Relaxed structures: Fm-3m CaF2(111) on Immm K2PtS2(011)

8 cells of CaF2(111) on 5 of K2PtS2(011), with [10-1] along [31-1]; the film is strained by +4.1% and −0.8% in the plane and −1.5% along its normal. The learned potential PET-MAD placed the film on the substrate, for up to three pairs of terminations. DFT then relaxed up to 6 Å on each side of the interface, with the rest of the substrate held and the rest of the film rigid, and the same atoms of each slab alone.

The interface (48 Ca, 96 F, 40 K, 20 Pt and 40 S atoms), relaxed in r2SCAN+rVV10:
244
Lattice="-5.4152 -5.8401 0 7.2203 -11.6803 0 0 0 53.76" pbc="T T F"
K 1.804 -16.232 7.219
K -0.001 -10.392 7.219
K 3.609 -10.392 7.219
K -1.806 -4.552 7.219
K 1.804 -4.552 7.219
S -0.004 -13.662 7.585
S 3.606 -13.662 7.585
S -1.809 -7.822 7.585
S 1.802 -7.822 7.585
S -0.004 -1.982 7.585
Pt 1.8 -12.78 8.829
Pt 5.41 -12.78 8.829
Pt -3.615 -6.94 8.829
Pt -0.005 -6.94 8.829
Pt 3.605 -6.94 8.829
S -0.004 -11.848 10.054
S 3.606 -11.848 10.054
S -1.809 -6.007 10.054
S 1.801 -6.007 10.054
S -0.004 -0.167 10.054
K 3.609 -15.044 10.587
K -1.806 -9.204 10.587
K 1.804 -9.204 10.587
K 5.414 -9.204 10.587
K -0.001 -3.364 10.587
K 1.805 -12.087 12.707
K 5.415 -12.087 12.707
K -3.61 -6.247 12.707
K 0 -6.247 12.707
K 3.61 -6.247 12.707
S 1.805 -15.296 13.212
S 0 -9.456 13.212
S 3.61 -9.456 13.212
S -1.805 -3.616 13.212
S 1.805 -3.615 13.212
Pt 0 -14.368 14.436
Pt 3.61 -14.368 14.436
Pt -1.805 -8.528 14.436
Pt 1.805 -8.528 14.436
Pt 0 -2.688 14.436
S 1.805 -13.44 15.66
S 5.415 -13.44 15.66
S -3.61 -7.6 15.66
S 0 -7.6 15.66
S 3.61 -7.6 15.66
K 1.805 -16.649 16.166
K 0 -10.809 16.166
K 3.61 -10.809 16.166
K -1.805 -4.969 16.166
K 1.805 -4.969 16.166
K 0 -13.663 18.33
K 3.61 -13.663 18.33
K -1.805 -7.823 18.33
K 1.805 -7.823 18.33
K 0 -1.983 18.33
S -1.805 -11.032 18.836
S 1.805 -11.032 18.836
S 5.415 -11.032 18.836
S -3.61 -5.192 18.836
S 0 -5.192 18.836
Pt 1.805 -15.944 20.059
Pt 0 -10.104 20.059
Pt 3.61 -10.104 20.059
Pt -1.805 -4.264 20.059
Pt 1.805 -4.264 20.059
S 3.61 -15.017 21.283
S -1.805 -9.176 21.283
S 1.805 -9.176 21.283
S 5.415 -9.176 21.283
S 0 -3.336 21.283
K 1.805 -12.385 21.789
K 5.415 -12.385 21.789
K -3.61 -6.545 21.789
K 0 -6.545 21.789
K 3.61 -6.545 21.789
K 1.812 -15.281 23.91
K -0.02 -9.415 23.948
K 3.598 -9.424 23.914
K -1.791 -3.61 23.944
K 1.797 -3.591 23.967
S -0.011 -12.559 24.432
S 3.596 -12.57 24.431
S 1.798 -6.755 24.446
S -0.013 -0.924 24.446
S -1.817 -6.786 24.458
Pt 1.789 -11.697 25.725
Pt 5.41 -11.703 25.708
Pt -3.611 -5.882 25.708
Pt -0.012 -5.888 25.72
Pt 3.591 -5.863 25.728
S 1.806 -16.68 26.97
S -0.022 -10.881 27.021
S 3.607 -10.855 26.991
S -1.818 -5.057 27.014
S 1.771 -5.067 27.03
K -0.02 -14.149 27.093
K 3.62 -14.114 27.143
K 1.789 -8.307 27.207
K 0.007 -2.368 27.35
K -1.831 -8.286 27.373
F 0.252 -7.74 29.23
F -3.562 -7.17 29.234
F 4.344 -8.259 29.408
F 2.847 -14.744 29.505
F 5.483 -12.162 29.54
F -0.533 -3.8 29.624
F -2.104 -10.405 29.748
F 1.711 -11.256 29.766
Ca 3.863 -10.558 30.14
Ca -1.075 -6.06 30.128
Ca -4.987 -5.447 30.059
Ca 0.033 -9.807 30.265
Ca 2.836 -6.75 30.303
Ca 1.214 -13.389 30.407
Ca 1.592 -3.246 30.409
Ca -2.227 -2.508 30.451
F 6.037 -9.777 30.93
F -2.819 -4.77 30.933
F 2.174 -8.896 30.953
F 1.032 -5.502 30.999
F 3.36 -12.726 31.14
F -0.499 -12.021 31.097
F -1.694 -8.152 31.053
F -0.042 -1.714 31.139
F 3.887 -10.48 32.525
F 0.056 -9.77 32.564
F 2.774 -6.825 32.616
F -1.068 -6.076 32.594
F -4.917 -5.374 32.574
F 1.186 -13.449 32.653
F 1.637 -3.258 32.652
F -2.204 -2.538 32.675
Ca 0.647 -15.638 33.33
Ca 2.245 -9.034 33.317
Ca -1.585 -8.292 33.348
Ca 3.367 -12.683 33.401
Ca -0.477 -11.956 33.396
Ca 1.077 -5.415 33.377
Ca -2.765 -4.705 33.351
Ca -0.01 -1.733 33.394
F 2.824 -14.888 34.131
F 5.522 -11.96 34.115
F 1.706 -11.216 34.113
F -2.114 -10.492 34.131
F 4.404 -8.322 34.115
F 0.575 -7.594 34.113
F -3.267 -6.864 34.119
F -0.547 -3.931 34.142
F 0.695 -15.626 35.691
F 3.402 -12.706 35.691
F -0.433 -11.976 35.691
F 2.274 -9.056 35.691
F -1.562 -8.326 35.691
F 1.146 -5.406 35.691
F -2.69 -4.676 35.691
F 0.018 -1.756 35.691
Ca 2.865 -14.893 36.449
Ca 5.573 -11.972 36.449
Ca 1.737 -11.242 36.449
Ca -2.099 -10.512 36.449
Ca 4.444 -8.322 36.449
Ca 0.609 -7.592 36.449
Ca -3.227 -6.862 36.449
Ca -0.519 -3.942 36.449
F 1.2 -13.429 37.207
F 3.908 -10.509 37.207
F 0.072 -9.779 37.207
F 2.78 -6.859 37.207
F -1.056 -6.129 37.207
F -4.892 -5.399 37.207
F 1.652 -3.209 37.207
F -2.184 -2.479 37.207
F 2.876 -14.896 38.778
F 5.583 -11.976 38.778
F 1.748 -11.246 38.778
F -2.088 -10.516 38.778
F 4.455 -8.326 38.778
F 0.619 -7.596 38.778
F -3.216 -6.866 38.778
F -0.509 -3.946 38.778
Ca 1.21 -13.432 39.536
Ca 3.918 -10.512 39.536
Ca 0.082 -9.782 39.536
Ca 2.79 -6.862 39.536
Ca -1.046 -6.132 39.536
Ca -4.882 -5.402 39.536
Ca 1.662 -3.212 39.536
Ca -2.174 -2.482 39.536
F 0.674 -15.619 40.294
F 3.382 -12.699 40.294
F -0.454 -11.969 40.294
F 2.253 -9.049 40.294
F -1.582 -8.319 40.294
F 1.125 -5.399 40.294
F -2.71 -4.669 40.294
F -0.003 -1.749 40.294
F 1.246 -13.444 41.867
F 3.953 -10.524 41.867
F 0.118 -9.793 41.867
F 2.825 -6.873 41.867
F -1.011 -6.144 41.867
F -4.846 -5.413 41.867
F 1.697 -3.223 41.867
F -2.139 -2.493 41.867
Ca 0.717 -15.631 42.627
Ca 3.424 -12.711 42.627
Ca -0.412 -11.981 42.627
Ca 2.296 -9.061 42.627
Ca -1.54 -8.331 42.627
Ca 1.168 -5.411 42.627
Ca -2.668 -4.681 42.627
Ca 0.04 -1.761 42.627
F 2.892 -14.9 43.389
F 5.599 -11.98 43.389
F 1.763 -11.25 43.389
F -2.072 -10.52 43.389
F 4.471 -8.33 43.389
F 0.635 -7.6 43.389
F -3.2 -6.87 43.389
F -0.493 -3.95 43.389
F 0.764 -15.642 44.932
F 3.471 -12.722 44.932
F -0.364 -11.992 44.932
F 2.343 -9.072 44.932
F -1.493 -8.342 44.932
F 1.215 -5.422 44.932
F -2.621 -4.692 44.932
F 0.087 -1.772 44.932
Ca 2.935 -14.908 45.701
Ca 5.643 -11.988 45.701
Ca 1.807 -11.258 45.701
Ca -2.029 -10.528 45.701
Ca 4.514 -8.338 45.701
Ca 0.679 -7.608 45.701
Ca -3.157 -6.878 45.701
Ca -0.449 -3.958 45.701
F 1.296 -13.45 46.481
F 4.004 -10.53 46.481
F 0.168 -9.8 46.481
F 2.876 -6.88 46.481
F -0.96 -6.15 46.481
F -4.796 -5.42 46.481
F 1.747 -3.23 46.481
F -2.088 -2.5 46.481

The strained slab of Fm-3m CaF2(111) alone (48 Ca and 96 F atoms), relaxed in r2SCAN+rVV10:
144
Lattice="-5.4152 -5.8401 0 7.2203 -11.6803 0 0 0 30.24" pbc="T T F"
F 2.764 -14.883 6.633
F 5.471 -11.963 6.632
F 1.636 -11.231 6.633
F -2.196 -10.499 6.634
F 4.346 -8.313 6.634
F 0.507 -7.583 6.633
F -3.331 -6.854 6.63
F -0.618 -3.928 6.632
Ca 1.13 -13.421 7.414
Ca 3.836 -10.502 7.413
Ca -0.001 -9.77 7.412
Ca 2.711 -6.851 7.414
Ca -1.126 -6.12 7.415
Ca -4.964 -5.392 7.413
Ca 1.579 -3.2 7.412
Ca -2.256 -2.472 7.413
F 3.297 -12.69 8.183
F -0.541 -11.962 8.182
F 6.006 -9.768 8.181
F 2.173 -9.037 8.184
F -1.666 -8.307 8.184
F 1.042 -5.391 8.183
F -2.796 -4.661 8.183
F -0.088 -1.739 8.182
F 1.17 -13.43 9.725
F 3.878 -10.512 9.725
F 0.043 -9.782 9.724
F 2.75 -6.859 9.727
F -1.085 -6.13 9.727
F -4.921 -5.401 9.725
F 1.621 -3.212 9.723
F -2.215 -2.481 9.724
Ca 0.64 -15.62 10.487
Ca 3.348 -12.7 10.488
Ca -0.488 -11.97 10.487
Ca 2.22 -9.05 10.488
Ca -1.616 -8.321 10.488
Ca 1.091 -5.4 10.487
Ca -2.745 -4.67 10.487
Ca -0.037 -1.751 10.488
F 2.816 -14.887 11.248
F 5.524 -11.967 11.248
F 1.688 -11.236 11.248
F -2.148 -10.507 11.248
F 4.396 -8.318 11.248
F 0.558 -7.588 11.248
F -3.277 -6.858 11.248
F -0.569 -3.938 11.248
F 0.68 -15.632 12.82
F 3.387 -12.712 12.82
F -0.448 -11.982 12.82
F 2.259 -9.062 12.82
F -1.577 -8.332 12.82
F 1.131 -5.412 12.82
F -2.705 -4.682 12.82
F 0.003 -1.762 12.82
Ca 2.85 -14.898 13.578
Ca 5.558 -11.978 13.578
Ca 1.722 -11.248 13.578
Ca -2.114 -10.518 13.578
Ca 4.43 -8.328 13.578
Ca 0.594 -7.598 13.578
Ca -3.242 -6.868 13.578
Ca -0.534 -3.948 13.578
F 1.185 -13.435 14.337
F 3.893 -10.515 14.337
F 0.057 -9.785 14.337
F 2.765 -6.864 14.337
F -1.071 -6.135 14.337
F -4.907 -5.405 14.337
F 1.637 -3.214 14.337
F -2.199 -2.484 14.337
F 2.861 -14.902 15.907
F 5.568 -11.982 15.907
F 1.733 -11.252 15.907
F -2.103 -10.522 15.907
F 4.44 -8.332 15.907
F 0.604 -7.602 15.907
F -3.231 -6.872 15.907
F -0.524 -3.952 15.907
Ca 1.195 -13.438 16.665
Ca 3.903 -10.518 16.665
Ca 0.067 -9.788 16.665
Ca 2.775 -6.868 16.665
Ca -1.061 -6.138 16.665
Ca -4.897 -5.408 16.665
Ca 1.647 -3.218 16.665
Ca -2.189 -2.488 16.665
F 0.659 -15.625 17.424
F 3.367 -12.705 17.424
F -0.469 -11.975 17.424
F 2.239 -9.055 17.424
F -1.597 -8.325 17.424
F 1.11 -5.404 17.424
F -2.725 -4.675 17.424
F -0.018 -1.754 17.424
F 1.231 -13.449 18.996
F 3.938 -10.529 18.996
F 0.103 -9.799 18.996
F 2.81 -6.879 18.996
F -1.026 -6.149 18.996
F -4.861 -5.419 18.996
F 1.682 -3.229 18.996
F -2.154 -2.499 18.996
Ca 0.702 -15.636 19.757
Ca 3.409 -12.716 19.757
Ca -0.427 -11.986 19.757
Ca 2.281 -9.066 19.757
Ca -1.555 -8.336 19.757
Ca 1.153 -5.416 19.757
Ca -2.683 -4.686 19.757
Ca 0.025 -1.766 19.757
F 2.877 -14.906 20.519
F 5.584 -11.986 20.519
F 1.749 -11.256 20.519
F -2.087 -10.526 20.519
F 4.456 -8.336 20.519
F 0.62 -7.606 20.519
F -3.215 -6.876 20.519
F -0.508 -3.956 20.519
F 0.749 -15.648 22.061
F 3.456 -12.727 22.061
F -0.379 -11.998 22.061
F 2.328 -9.077 22.061
F -1.508 -8.347 22.061
F 1.2 -5.427 22.061
F -2.636 -4.697 22.061
F 0.072 -1.777 22.061
Ca 2.92 -14.914 22.83
Ca 5.628 -11.993 22.83
Ca 1.792 -11.264 22.83
Ca -2.044 -10.534 22.83
Ca 4.5 -8.343 22.83
Ca 0.664 -7.613 22.83
Ca -3.172 -6.883 22.83
Ca -0.464 -3.963 22.83
F 1.281 -13.456 23.61
F 3.989 -10.536 23.61
F 0.153 -9.806 23.61
F 2.861 -6.886 23.61
F -0.975 -6.156 23.61
F -4.811 -5.426 23.61
F 1.732 -3.235 23.61
F -2.103 -2.505 23.61
